Relaxed crystal structures

PbTiO3 (P4mm), relaxed in PBE:
{"group": "P4mm", "cell": {"a": 3.839, "c": 4.782}, "sites": [["Pb", "1a", 0, 0, 0], ["Ti", "1b", 0.5, 0.5, 0.441], ["O", "1b", 0.5, 0.5, 0.8048], ["O", "2c", 0.5, 0, 0.3298]]}

K2TiO3 (Cmcm), relaxed in PBE:
{"group": "Cmcm", "cell": {"a": 10.186, "b": 7.022, "c": 5.505}, "sites": [["K", "8g", 0.1631, 0.648, 0.25], ["Ti", "4c", 0, 0.0848, 0.25], ["O", "4c", 0, 0.3366, 0.25], ["O", "8e", 0.1252, 0, 0]]}

Tl2TiO3 (Cmcm), relaxed in PBE:
{"group": "Cmcm", "cell": {"a": 10.457, "b": 7.29, "c": 5.558}, "sites": [["Tl", "8g", 0.1638, 0.6422, 0.25], ["Ti", "4c", 0, 0.0804, 0.25], ["O", "4c", 0, 0.3225, 0.25], ["O", "8e", 0.1216, 0, 0]]}

Tl2TiO3 (P21/m), relaxed in PBE:
{"group": "P2_1/m", "cell": {"a": 8.237, "b": 3.865, "c": 8.041, "beta": 101.51}, "sites": [["Tl", "2e", 0.5726, 0.25, 0.8229], ["Tl", "2e", 0.7967, 0.25, 0.4463], ["Ti", "2e", 0.103, 0.25, 0.9061], ["O", "2e", 0.3269, 0.25, 0.9771], ["O", "2e", 0.0543, 0.25, 0.6766], ["O", "2e", 0.9265, 0.25, 0.0483]]}

Tl2TiO3 (Cmcm), relaxed in PBE:
{"group": "Cmcm", "cell": {"a": 10.036, "b": 12.953, "c": 3.876}, "sites": [["Tl", "8g", 0.192, 0.3682, 0.25], ["Ti", "4c", 0, 0.0966, 0.25], ["O", "8g", 0.1499, 0.1745, 0.25], ["O", "4c", 0, 0.9406, 0.25]]}

TiSnO3 (R-3), relaxed in PBE:
{"group": "R-3", "cell": {"a": 5.136, "c": 23.762}, "sites": [["Sn", "6c", 0, 0, 0.0927], ["Ti", "6c", 0, 0, 0.3378], ["O", "18f", 0.3579, 0, 0.0453]]}
